Relaxed structures from a DFT study of Co at the (11-23)[1-100] symmetric tilt grain boundary in hcp Ru

They can include metastable forms and reference structures, such as a clean host or a free molecule. Learned potentials proposed many of the starting structures, and made any amorphous part.

A periodic cell (1 Co and 155 Ru atoms, net moment 2.3 μB), relaxed in r2SCAN with the first 21 atoms held:
156
Lattice="7.0255 -5.8839 0 7.0255 5.8839 0 0 0 26.038" pbc="T T T"
Ru 4.684 -3.165 0
Ru 9.367 -3.165 0
Ru 7.025 2.719 0
Ru 1.209 0.243 0.578
Ru 5.892 0.243 0.578
Ru 10.576 0.243 0.578
Ru 6.915 -2.147 1.208
Ru 4.573 3.737 1.208
Ru 9.257 3.737 1.208
Ru 6.079 -4.632 1.687
Ru 3.737 1.252 1.687
Ru 8.42 1.252 1.687
Ru 7.972 -4.632 24.351
Ru 5.631 1.252 24.351
Ru 10.314 1.252 24.351
Ru 7.135 -2.147 24.83
Ru 4.794 3.737 24.83
Ru 9.478 3.737 24.83
Ru 3.475 0.243 25.46
Ru 8.159 0.243 25.46
Ru 12.842 0.243 25.46
Ru 4.514 -1.29 2.034
Ru 9.198 -1.29 2.036
Ru 6.856 4.594 2.034
Ru 8.397 -3.756 2.561
Ru 6.055 2.128 2.56
Ru 10.739 2.127 2.562
Ru 2.161 -0.329 3.082
Ru 6.845 -0.33 3.082
Ru 11.528 -0.33 3.083
Ru 6.054 -2.783 3.596
Ru 3.712 3.1 3.597
Ru 8.396 3.101 3.596
Ru 6.851 -5.274 4.082
Ru 4.51 0.611 4.081
Ru 9.192 0.611 4.082
Ru 3.715 -1.871 4.543
Ru 8.399 -1.872 4.546
Ru 6.057 4.013 4.542
Ru 2.151 1.547 5.036
Ru 6.835 1.548 5.035
Ru 11.518 1.546 5.035
Ru 1.375 -0.922 5.531
Ru 6.059 -0.922 5.532
Ru 10.743 -0.926 5.535
Ru 6.839 -3.4 6.022
Ru 4.499 2.485 6.023
Ru 9.18 2.484 6.023
Ru 3.707 0.006 6.511
Ru 8.389 0.001 6.516
Ru 13.075 0.006 6.513
Ru 4.495 -2.476 7.001
Ru 9.179 -2.473 7.007
Ru 6.836 3.405 7.002
Ru 1.369 0.935 7.494
Ru 6.052 0.931 7.493
Ru 10.733 0.931 7.489
Ru 2.14 -1.533 7.988
Ru 6.823 -1.536 7.993
Ru 11.506 -1.534 7.992
Ru 6.042 -4.007 8.477
Ru 3.702 1.874 8.488
Ru 8.385 1.879 8.482
Ru 4.496 -0.603 8.944
Ru 6.84 5.29 8.95
Ru 9.174 -0.605 8.954
Ru 3.695 -3.087 9.417
Ru 8.375 -3.088 9.431
Ru 6.037 2.797 9.425
Ru 2.143 0.339 9.944
Ru 6.818 0.336 9.942
Ru 11.507 0.331 9.939
Ru 6.031 -2.119 10.487
Ru 10.706 -2.124 10.475
Ru 8.38 3.761 10.46
Ru 6.821 -4.603 10.974
Ru 4.483 1.31 10.987
Ru 9.186 1.3 10.985
Ru 3.705 -1.238 11.337
Ru 6.041 4.641 11.338
Ru 8.355 -1.241 11.353
Ru 4.522 -3.732 11.818
Ru 9.217 -3.724 11.844
Ru 6.901 2.164 11.808
Ru 10.568 -0.252 12.435
Ru 1.197 -0.237 12.437
Ru 5.892 -0.227 12.412
Co 7.038 -2.805 12.991
Ru 4.7 3.152 13.034
Ru 9.327 3.156 12.988
Ru 3.476 -0.274 13.615
Ru 12.844 -0.266 13.618
Ru 8.143 -0.277 13.652
Ru 9.513 -3.754 14.225
Ru 4.847 -3.743 14.19
Ru 7.145 2.136 14.228
Ru 5.694 -1.258 14.684
Ru 10.34 -1.255 14.706
Ru 8.003 4.623 14.704
Ru 4.856 1.283 15.047
Ru 9.563 1.286 15.03
Ru 7.221 -4.629 15.074
Ru 3.342 -2.142 15.559
Ru 8.011 -2.135 15.561
Ru 5.666 3.744 15.577
Ru 2.539 0.314 16.106
Ru 7.227 0.32 16.104
Ru 11.901 0.323 16.1
Ru 5.672 -3.103 16.608
Ru 3.325 2.78 16.621
Ru 8.011 2.781 16.608
Ru 4.872 -0.618 17.083
Ru 9.55 -0.616 17.095
Ru 7.206 5.278 17.089
Ru 10.342 1.861 17.546
Ru 8.005 -4.019 17.566
Ru 5.661 1.867 17.555
Ru 2.541 -1.55 18.047
Ru 7.222 -1.548 18.05
Ru 11.906 -1.547 18.05
Ru 3.314 0.919 18.55
Ru 7.996 0.92 18.546
Ru 12.677 0.923 18.546
Ru 4.867 -2.486 19.031
Ru 9.553 -2.488 19.037
Ru 7.212 3.393 19.035
Ru 0.974 -0.005 19.526
Ru 5.659 -0.009 19.522
Ru 10.342 -0.003 19.527
Ru 7.208 -3.41 20.018
Ru 4.868 2.474 20.015
Ru 9.55 2.476 20.015
Ru 3.307 -0.934 20.504
Ru 7.992 -0.931 20.508
Ru 12.675 -0.931 20.507
Ru 2.532 1.539 21.003
Ru 7.214 1.54 21.003
Ru 11.899 1.54 21.002
Ru 5.651 -1.878 21.493
Ru 10.336 -1.876 21.496
Ru 7.994 4.007 21.496
Ru 7.199 -5.281 21.956
Ru 4.857 0.605 21.957
Ru 9.541 0.605 21.958
Ru 7.997 -2.787 22.442
Ru 5.654 3.097 22.441
Ru 10.339 3.097 22.441
Ru 2.523 -0.334 22.956
Ru 7.207 -0.333 22.956
Ru 11.89 -0.333 22.956
Ru 5.654 -3.758 23.478
Ru 3.313 2.124 23.477
Ru 7.996 2.125 23.478
Ru 4.853 -1.293 24.004
Ru 9.537 -1.293 24.007
Ru 7.195 4.591 24.006

A slab (1 Co and 156 Ru atoms, net moment 3.9 μB), relaxed in r2SCAN with the first 21 atoms held:
157
Lattice="7.0255 -5.8839 0 7.0255 5.8839 0 0 0 37.92" pbc="T T F"
Ru 7.97 -4.627 17.519
Ru 5.629 1.257 17.519
Ru 10.313 1.257 17.519
Ru 7.13 -2.144 17.993
Ru 4.789 3.74 17.993
Ru 9.473 3.74 17.993
Ru 3.472 0.247 18.628
Ru 8.156 0.247 18.628
Ru 12.84 0.247 18.628
Ru 4.683 -3.158 19.201
Ru 9.366 -3.158 19.201
Ru 7.024 2.726 19.201
Ru 1.205 0.25 19.782
Ru 5.889 0.25 19.782
Ru 10.573 0.25 19.782
Ru 6.915 -2.14 20.409
Ru 4.573 3.744 20.409
Ru 9.257 3.744 20.409
Ru 6.074 -4.626 20.891
Ru 3.732 1.258 20.891
Ru 8.415 1.258 20.891
Co 0.956 0.671 6.073
Ru 7.218 -2.754 6.474
Ru 4.847 3.14 6.495
Ru 9.534 3.095 6.477
Ru 3.249 -0.289 6.933
Ru 7.96 -0.311 6.929
Ru 12.679 -0.328 6.909
Ru 9.555 -3.664 7.317
Ru 4.881 -3.674 7.351
Ru 7.208 2.198 7.368
Ru 7.959 4.668 7.744
Ru 5.616 -1.209 7.788
Ru 10.273 -1.206 7.778
Ru 4.874 1.254 8.235
Ru 7.179 -4.593 8.32
Ru 9.557 1.276 8.265
Ru 3.307 -2.16 8.772
Ru 7.991 -2.154 8.786
Ru 5.643 3.727 8.793
Ru 7.185 0.324 9.249
Ru 11.872 0.331 9.238
Ru 2.505 0.327 9.26
Ru 5.624 -3.067 9.746
Ru 10.325 -3.074 9.752
Ru 7.974 2.801 9.753
Ru 4.861 -0.598 10.241
Ru 9.547 -0.61 10.24
Ru 7.21 5.277 10.24
Ru 5.631 1.871 10.741
Ru 10.317 1.868 10.741
Ru 7.981 -4.017 10.757
Ru 2.51 -1.544 11.22
Ru 7.196 -1.543 11.231
Ru 11.878 -1.543 11.224
Ru 3.297 0.929 11.701
Ru 7.981 0.93 11.703
Ru 12.665 0.927 11.699
Ru 4.855 -2.474 12.199
Ru 9.541 -2.468 12.204
Ru 7.196 3.404 12.199
Ru 0.956 0.009 12.698
Ru 5.639 0.012 12.696
Ru 10.326 0.015 12.698
Ru 7.192 -3.401 13.188
Ru 4.851 2.485 13.187
Ru 9.534 2.481 13.185
Ru 3.293 -0.926 13.669
Ru 7.978 -0.926 13.672
Ru 12.662 -0.925 13.67
Ru 2.519 1.546 14.164
Ru 7.204 1.545 14.163
Ru 11.889 1.546 14.162
Ru 5.639 -1.871 14.659
Ru 10.323 -1.874 14.66
Ru 7.98 4.011 14.66
Ru 7.189 -5.273 15.127
Ru 4.846 0.611 15.126
Ru 9.531 0.612 15.127
Ru 7.988 -2.779 15.608
Ru 5.647 3.104 15.607
Ru 10.33 3.105 15.606
Ru 2.513 -0.327 16.121
Ru 7.197 -0.327 16.122
Ru 11.881 -0.326 16.123
Ru 5.647 -3.752 16.642
Ru 3.305 2.131 16.642
Ru 7.989 2.131 16.641
Ru 4.848 -1.286 17.17
Ru 9.532 -1.285 17.171
Ru 7.19 4.598 17.172
Ru 4.514 -1.284 21.236
Ru 9.197 -1.284 21.235
Ru 6.855 4.6 21.236
Ru 8.397 -3.751 21.764
Ru 6.054 2.133 21.764
Ru 10.738 2.133 21.764
Ru 2.165 -0.325 22.285
Ru 6.849 -0.325 22.285
Ru 11.533 -0.325 22.285
Ru 6.061 -2.779 22.797
Ru 3.719 3.105 22.797
Ru 8.402 3.105 22.797
Ru 6.857 -5.274 23.284
Ru 4.515 0.61 23.284
Ru 9.198 0.61 23.284
Ru 3.724 -1.869 23.748
Ru 8.408 -1.869 23.748
Ru 6.066 4.015 23.748
Ru 2.16 1.55 24.238
Ru 6.844 1.55 24.238
Ru 11.527 1.55 24.238
Ru 1.385 -0.917 24.731
Ru 6.068 -0.917 24.731
Ru 10.752 -0.917 24.731
Ru 6.853 -3.392 25.219
Ru 4.511 2.492 25.219
Ru 9.195 2.492 25.219
Ru 3.724 0.007 25.718
Ru 8.407 0.007 25.718
Ru 13.091 0.007 25.718
Ru 4.51 -2.476 26.213
Ru 9.194 -2.476 26.213
Ru 6.852 3.407 26.213
Ru 1.381 0.932 26.688
Ru 6.065 0.932 26.688
Ru 10.749 0.932 26.688
Ru 2.16 -1.534 27.176
Ru 6.843 -1.534 27.176
Ru 11.527 -1.534 27.177
Ru 6.079 -4.006 27.675
Ru 3.737 1.878 27.675
Ru 8.421 1.878 27.675
Ru 4.506 -0.596 28.173
Ru 9.189 -0.596 28.173
Ru 6.848 5.287 28.173
Ru 3.713 -3.075 28.662
Ru 8.397 -3.075 28.662
Ru 6.055 2.809 28.662
Ru 2.178 0.325 29.124
Ru 6.861 0.325 29.124
Ru 11.545 0.325 29.124
Ru 6.091 -2.137 29.664
Ru 10.775 -2.137 29.664
Ru 8.433 3.747 29.664
Ru 6.817 -4.616 30.136
Ru 4.475 1.268 30.136
Ru 9.158 1.268 30.136
Ru 3.74 -1.195 30.556
Ru 8.424 -1.195 30.556
Ru 6.082 4.689 30.556
Ru 4.489 -3.705 30.974
Ru 9.173 -3.705 30.974
Ru 6.831 2.178 30.974
Ru 1.385 -0.273 31.426
Ru 6.068 -0.273 31.426
Ru 10.752 -0.273 31.426

A slab (1 Co and 155 Ru atoms, net moment 4.6 μB), relaxed in r2SCAN with the first 21 atoms held:
156
Lattice="7.0255 -5.8839 0 7.0255 5.8839 0 0 0 37.92" pbc="T T F"
Ru 7.97 -4.627 17.519
Ru 5.629 1.257 17.519
Ru 10.313 1.257 17.519
Ru 7.13 -2.144 17.993
Ru 4.789 3.74 17.993
Ru 9.473 3.74 17.993
Ru 3.472 0.247 18.628
Ru 8.156 0.247 18.628
Ru 12.84 0.247 18.628
Ru 4.683 -3.158 19.201
Ru 9.366 -3.158 19.201
Ru 7.024 2.726 19.201
Ru 1.205 0.25 19.782
Ru 5.889 0.25 19.782
Ru 10.573 0.25 19.782
Ru 6.915 -2.14 20.409
Ru 4.573 3.744 20.409
Ru 9.257 3.744 20.409
Ru 6.074 -4.626 20.891
Ru 3.732 1.258 20.891
Ru 8.415 1.258 20.891
Ru 7.197 -2.756 6.491
Ru 4.855 3.127 6.491
Ru 9.539 3.128 6.491
Ru 3.278 -0.302 6.942
Ru 7.962 -0.302 6.942
Ru 12.645 -0.302 6.942
Ru 4.871 -3.677 7.36
Ru 9.554 -3.677 7.36
Ru 7.213 2.207 7.36
Ru 5.604 -1.213 7.78
Ru 10.288 -1.213 7.78
Ru 7.946 4.671 7.78
Ru 7.219 -4.615 8.256
Ru 4.878 1.268 8.256
Ru 9.561 1.268 8.256
Ru 3.307 -2.156 8.79
Ru 7.99 -2.156 8.791
Ru 5.649 3.728 8.79
Ru 2.5 0.327 9.254
Ru 7.184 0.327 9.254
Ru 11.867 0.327 9.254
Ru 5.635 -3.074 9.742
Ru 10.319 -3.075 9.742
Ru 7.977 2.809 9.742
Ru 4.867 -0.603 10.242
Ru 9.55 -0.603 10.242
Ru 7.208 5.281 10.242
Ru 7.973 -4.013 10.745
Ru 5.631 1.87 10.745
Ru 10.315 1.87 10.745
Ru 2.511 -1.544 11.229
Ru 7.194 -1.544 11.229
Ru 11.878 -1.544 11.229
Ru 3.299 0.928 11.701
Ru 7.982 0.928 11.701
Ru 12.666 0.928 11.701
Ru 4.856 -2.475 12.199
Ru 9.539 -2.475 12.198
Ru 7.197 3.408 12.198
Ru 0.956 0.013 12.697
Ru 5.64 0.013 12.697
Ru 10.323 0.013 12.697
Ru 7.192 -3.4 13.188
Ru 4.851 2.484 13.188
Ru 9.534 2.484 13.188
Ru 3.294 -0.925 13.671
Ru 7.977 -0.925 13.671
Ru 12.661 -0.926 13.671
Ru 2.52 1.545 14.162
Ru 7.204 1.545 14.162
Ru 11.887 1.546 14.162
Ru 5.639 -1.873 14.659
Ru 10.322 -1.873 14.659
Ru 7.981 4.011 14.659
Ru 7.189 -5.273 15.127
Ru 4.847 0.611 15.127
Ru 9.531 0.611 15.127
Ru 7.988 -2.779 15.607
Ru 5.646 3.105 15.607
Ru 10.33 3.105 15.607
Ru 2.513 -0.327 16.122
Ru 7.196 -0.327 16.122
Ru 11.88 -0.327 16.122
Ru 5.647 -3.752 16.642
Ru 3.305 2.132 16.642
Ru 7.989 2.131 16.642
Ru 4.848 -1.286 17.17
Ru 9.532 -1.286 17.17
Ru 7.19 4.598 17.171
Ru 4.514 -1.284 21.235
Ru 9.197 -1.283 21.236
Ru 6.856 4.6 21.235
Ru 8.396 -3.751 21.763
Ru 6.055 2.134 21.765
Ru 10.738 2.132 21.764
Ru 2.166 -0.328 22.288
Ru 6.849 -0.324 22.284
Ru 11.532 -0.325 22.285
Ru 6.061 -2.778 22.796
Ru 3.718 3.105 22.798
Ru 8.402 3.109 22.797
Ru 6.856 -5.274 23.283
Ru 4.517 0.611 23.284
Ru 9.199 0.612 23.284
Ru 3.725 -1.868 23.747
Ru 8.407 -1.868 23.747
Ru 6.066 4.015 23.748
Ru 2.16 1.552 24.237
Ru 6.846 1.551 24.238
Ru 11.527 1.552 24.237
Ru 1.385 -0.915 24.732
Ru 6.069 -0.917 24.729
Ru 10.751 -0.922 24.735
Ru 6.852 -3.392 25.219
Ru 4.51 2.491 25.219
Ru 9.196 2.488 25.222
Ru 3.722 0.005 25.717
Ru 8.409 0.009 25.719
Ru 13.092 0.007 25.718
Ru 4.51 -2.478 26.209
Ru 9.196 -2.474 26.211
Ru 6.851 3.408 26.21
Ru 1.383 0.935 26.688
Ru 6.066 0.929 26.691
Ru 10.748 0.93 26.69
Ru 2.157 -1.527 27.183
Ru 6.846 -1.536 27.173
Ru 11.529 -1.534 27.174
Ru 6.078 -4.003 27.675
Ru 3.731 1.88 27.672
Ru 8.418 1.88 27.673
Ru 4.506 -0.592 28.171
Ru 9.193 -0.604 28.183
Ru 6.849 5.293 28.18
Ru 8.392 -3.055 28.649
Ru 3.713 -3.079 28.662
Ru 6.06 2.817 28.651
Ru 2.186 0.315 29.119
Ru 6.857 0.326 29.135
Ru 11.549 0.334 29.117
Ru 6.09 -2.135 29.657
Ru 10.755 -2.148 29.668
Ru 8.449 3.748 29.674
Ru 6.798 -4.615 30.146
Ru 4.51 1.259 30.109
Ru 9.16 1.264 30.132
Ru 3.75 -1.184 30.542
Ru 8.425 -1.2 30.551
Ru 6.067 4.682 30.56
Ru 4.483 -3.703 30.973
Co 9.198 -3.725 30.956
Ru 6.838 2.182 30.969
Ru 1.345 -0.27 31.412
Ru 6.082 -0.281 31.439
Ru 10.751 -0.276 31.418

A slab (1 Co and 155 Ru atoms, net moment 3.3 μB), relaxed in r2SCAN with the first 21 atoms held:
156
Lattice="7.0255 -5.8839 0 7.0255 5.8839 0 0 0 37.92" pbc="T T F"
Ru 7.97 -4.627 17.519
Ru 5.629 1.257 17.519
Ru 10.313 1.257 17.519
Ru 7.13 -2.144 17.993
Ru 4.789 3.74 17.993
Ru 9.473 3.74 17.993
Ru 3.472 0.247 18.628
Ru 8.156 0.247 18.628
Ru 12.84 0.247 18.628
Ru 4.683 -3.158 19.201
Ru 9.366 -3.158 19.201
Ru 7.024 2.726 19.201
Ru 1.205 0.25 19.782
Ru 5.889 0.25 19.782
Ru 10.573 0.25 19.782
Ru 6.915 -2.14 20.409
Ru 4.573 3.744 20.409
Ru 9.257 3.744 20.409
Ru 6.074 -4.626 20.891
Ru 3.732 1.258 20.891
Ru 8.415 1.258 20.891
Ru 7.197 -2.756 6.491
Ru 4.855 3.127 6.491
Ru 9.539 3.127 6.491
Ru 3.278 -0.302 6.942
Ru 7.962 -0.302 6.942
Ru 12.645 -0.302 6.942
Ru 4.871 -3.677 7.36
Ru 9.554 -3.677 7.36
Ru 7.213 2.206 7.36
Ru 5.604 -1.213 7.78
Ru 10.288 -1.213 7.78
Ru 7.946 4.671 7.78
Ru 7.22 -4.616 8.256
Ru 4.878 1.268 8.256
Ru 9.562 1.268 8.256
Ru 3.307 -2.156 8.79
Ru 7.991 -2.156 8.791
Ru 5.649 3.727 8.79
Ru 2.5 0.327 9.254
Ru 7.184 0.327 9.254
Ru 11.867 0.327 9.254
Ru 5.635 -3.075 9.742
Ru 10.319 -3.075 9.742
Ru 7.977 2.809 9.742
Ru 4.867 -0.603 10.242
Ru 9.55 -0.603 10.242
Ru 7.209 5.281 10.242
Ru 7.973 -4.014 10.745
Ru 5.631 1.87 10.745
Ru 10.315 1.87 10.745
Ru 2.511 -1.544 11.229
Ru 7.195 -1.544 11.229
Ru 11.878 -1.544 11.229
Ru 3.299 0.928 11.701
Ru 7.982 0.928 11.701
Ru 12.666 0.928 11.701
Ru 4.856 -2.475 12.198
Ru 9.539 -2.475 12.198
Ru 7.198 3.408 12.198
Ru 0.956 0.013 12.697
Ru 5.64 0.013 12.697
Ru 10.324 0.012 12.697
Ru 7.192 -3.4 13.188
Ru 4.851 2.484 13.188
Ru 9.534 2.484 13.188
Ru 3.294 -0.925 13.671
Ru 7.978 -0.926 13.671
Ru 12.661 -0.926 13.671
Ru 2.52 1.545 14.162
Ru 7.204 1.545 14.162
Ru 11.887 1.545 14.162
Ru 5.639 -1.873 14.659
Ru 10.322 -1.873 14.659
Ru 7.981 4.011 14.659
Ru 7.189 -5.273 15.127
Ru 4.847 0.611 15.127
Ru 9.531 0.611 15.127
Ru 7.988 -2.779 15.607
Ru 5.646 3.105 15.607
Ru 10.33 3.105 15.607
Ru 2.513 -0.327 16.122
Ru 7.197 -0.327 16.122
Ru 11.88 -0.327 16.122
Ru 5.647 -3.752 16.641
Ru 3.305 2.131 16.642
Ru 7.989 2.131 16.642
Ru 4.848 -1.286 17.17
Ru 9.532 -1.285 17.17
Ru 7.19 4.598 17.17
Ru 4.514 -1.284 21.237
Ru 9.198 -1.284 21.236
Ru 6.855 4.6 21.234
Ru 8.397 -3.75 21.764
Ru 6.054 2.133 21.765
Ru 10.738 2.133 21.764
Ru 2.165 -0.324 22.285
Ru 6.849 -0.325 22.286
Ru 11.533 -0.326 22.284
Ru 6.06 -2.782 22.8
Ru 3.719 3.105 22.798
Ru 8.401 3.106 22.796
Ru 6.857 -5.271 23.283
Ru 4.515 0.609 23.284
Ru 9.197 0.61 23.283
Ru 3.724 -1.868 23.748
Ru 8.409 -1.869 23.748
Ru 6.066 4.017 23.746
Ru 2.161 1.55 24.239
Ru 6.844 1.552 24.237
Ru 11.527 1.552 24.238
Ru 1.384 -0.917 24.731
Ru 6.069 -0.917 24.734
Ru 10.752 -0.915 24.728
Ru 6.852 -3.39 25.22
Ru 4.51 2.488 25.221
Ru 9.195 2.491 25.216
Ru 3.725 0.004 25.721
Ru 8.407 0.006 25.718
Ru 13.091 0.006 25.72
Ru 4.512 -2.479 26.212
Ru 9.192 -2.477 26.21
Ru 6.849 3.41 26.212
Ru 1.384 0.934 26.687
Ru 6.063 0.933 26.685
Ru 10.749 0.933 26.685
Ru 2.158 -1.539 27.18
Ru 6.841 -1.533 27.189
Ru 11.528 -1.535 27.176
Ru 6.079 -4.002 27.681
Ru 3.734 1.877 27.666
Ru 8.416 1.876 27.668
Ru 4.511 -0.597 28.181
Ru 9.188 -0.598 28.173
Ru 6.847 5.291 28.17
Ru 3.709 -3.075 28.65
Ru 8.398 -3.079 28.664
Ru 6.059 2.809 28.666
Ru 2.181 0.325 29.123
Ru 11.546 0.321 29.128
Ru 6.86 0.357 29.117
Ru 6.098 -2.15 29.675
Ru 10.766 -2.128 29.658
Ru 8.434 3.75 29.66
Ru 6.816 -4.617 30.143
Ru 4.483 1.293 30.12
Ru 9.158 1.266 30.13
Ru 8.441 -1.209 30.537
Ru 3.724 -1.215 30.551
Ru 6.081 4.677 30.552
Ru 4.476 -3.701 30.956
Ru 9.171 -3.71 30.977
Ru 6.839 2.194 30.979
Ru 1.386 -0.266 31.426
Co 6.052 -0.277 31.36
Ru 10.754 -0.281 31.431
